Relaxed crystal structures

ReO3F (P2/c), relaxed in r2SCAN+rVV10:
{"group": "P2/c", "cell": {"a": 6.741, "b": 5.906, "c": 10.183, "beta": 90.05}, "sites": [["Re", "2e", 0, 0.0552, 0.25], ["Re", "4g", 0.3344, 0.2835, 0.8644], ["O", "2f", 0.5, 0.5506, 0.25], ["O", "4g", 0.1494, 0.2297, 0.1652], ["O", "4g", 0.1655, 0.032, 0.8908], ["O", "4g", 0.1881, 0.4993, 0.9107], ["O", "4g", 0.485, 0.2412, 0.9936], ["F", "2f", 0.5, 0.9552, 0.25], ["F", "4g", 0.1669, 0.234, 0.6877]]}

KReO4 (I41/a), relaxed in r2SCAN+rVV10:
{"group": "I4_1/a", "origin": 2, "cell": {"a": 5.628, "c": 12.348}, "sites": [["Re", "4a", 0, 0.25, 0.125], ["K", "4b", 0, 0.25, 0.625], ["O", "16f", 0.1279, 0.0319, 0.2047]]}

TlReO4 (I41/a), relaxed in r2SCAN+rVV10:
{"group": "I4_1/a", "origin": 2, "cell": {"a": 5.783, "c": 12.567}, "sites": [["Re", "4a", 0, 0.25, 0.125], ["Tl", "4b", 0, 0.25, 0.625], ["O", "16f", 0.1267, 0.039, 0.2036]]}

HgReO4 (P-1), relaxed in r2SCAN+rVV10:
{"group": "P-1", "cell": {"a": 5.055, "b": 5.606, "c": 7.647, "alpha": 70.66, "beta": 76.89, "gamma": 89.61}, "sites": [["Hg", "2i", 0.2156, 0.1132, -0.1208], ["Re", "2i", 0.2498, 0.3568, 0.3085], ["O", "2i", 0.4409, 0.2265, 0.1496], ["O", "2i", 0.2137, 0.155, 0.5395], ["O", "2i", 0.3968, 0.6515, 0.2835], ["O", "2i", 0.9334, 0.4041, 0.2604]]}

PbReO4F (P-1), relaxed in r2SCAN+rVV10:
{"group": "P-1", "cell": {"a": 7.017, "b": 6.767, "c": 9.76, "alpha": 89.27, "beta": 100.53, "gamma": 101.71}, "sites": [["Pb", "2i", 0.225, 0.0003, 0.3904], ["Pb", "2i", 0.2935, 0.522, 0.6041], ["Re", "2i", 0.1194, 0.4934, 0.1962], ["Re", "2i", 0.3643, 0.0556, 0.8097], ["O", "2i", 0.1343, 0.7524, 0.1997], ["O", "2i", 0.1164, 0.6231, 0.7794], ["O", "2i", 0.1676, 1.0651, 0.6722], ["O", "2i", 0.1601, 0.402, 0.0447], ["O", "2i", 0.2806, -0.0225, 0.9587], ["O", "2i", 0.2796, 0.4183, 0.3378], ["O", "2i", 0.4971, 0.107, 0.2444], ["O", "2i", 0.4966, 0.3005, 0.8332], ["F", "2i", -0.0598, 0.3087, 0.5172], ["F", "2i", 0.455, 0.7911, 0.4694]]}

AgReO4 (I41/a), relaxed in r2SCAN+rVV10:
{"group": "I4_1/a", "origin": 2, "cell": {"a": 5.302, "c": 11.495}, "sites": [["Re", "4a", 0, 0.25, 0.125], ["Ag", "4b", 0, 0.25, 0.625], ["O", "16f", 0.1402, 0.0182, 0.2102]]}

TaReO6 (P1), relaxed in r2SCAN+rVV10:
{"group": "P1", "cell": {"a": 5.558, "b": 5.027, "c": 7.976, "alpha": 90.07, "beta": 86.33, "gamma": 89.55}, "sites": [["Ta", "1a", 0, 0.02, 0], ["Ta", "1a", 0.4966, 0.5225, 0.0171], ["Re", "1a", 0.2414, 0.1794, 0.3724], ["Re", "1a", 0.722, 0.8409, 0.6452], ["O", "1a", -0.0102, 1.1607, 0.2491], ["O", "1a", 0.9832, -0.1357, 0.7605], ["O", "1a", 0.4691, 0.3543, 0.2527], ["O", "1a", 0.502, 0.666, 0.7698], ["O", "1a", 0.2615, 0.2378, 0.9467], ["O", "1a", 0.7106, 0.7854, 0.0714], ["O", "1a", 0.7549, 0.2766, -0.0517], ["O", "1a", 0.2057, 0.7322, 1.0665], ["O", "1a", 0.1523, 0.3349, 0.5541], ["O", "1a", 0.8002, 0.6809, 0.4633], ["O", "1a", 0.3266, 0.863, 0.4175], ["O", "1a", 0.6274, 0.1531, 0.5976]]}

NaReO4 (I41/a), relaxed in r2SCAN+rVV10:
{"group": "I4_1/a", "origin": 2, "cell": {"a": 5.279, "c": 11.463}, "sites": [["Re", "4a", 0, 0.25, 0.125], ["Na", "4b", 0, 0.25, 0.625], ["O", "16f", 0.1388, 0.0168, 0.21]]}

PbReO3F3 (R3), relaxed in r2SCAN+rVV10:
{"group": "R3", "cell": {"a": 7.161, "c": 7.176}, "sites": [["Pb", "3a", 0, 0, 0], ["Re", "3a", 0, 0, 0.4899], ["O", "9b", 0.0779, 0.2431, 0.5956], ["F", "9b", 0.2242, 0.1567, 0.2857]]}

Tl2ReO3F3 (P3m1), relaxed in r2SCAN+rVV10:
{"group": "P3m1", "cell": {"a": 5.856, "c": 4.771}, "sites": [["Tl", "1a", 0, 0, 0], ["Tl", "1b", "1/3", "2/3", 0.3624], ["Re", "1c", "2/3", "1/3", 0.6591], ["O", "3d", 0.8202, 0.1798, 0.5017], ["F", "3d", 0.5209, 0.4791, 0.9487]]}
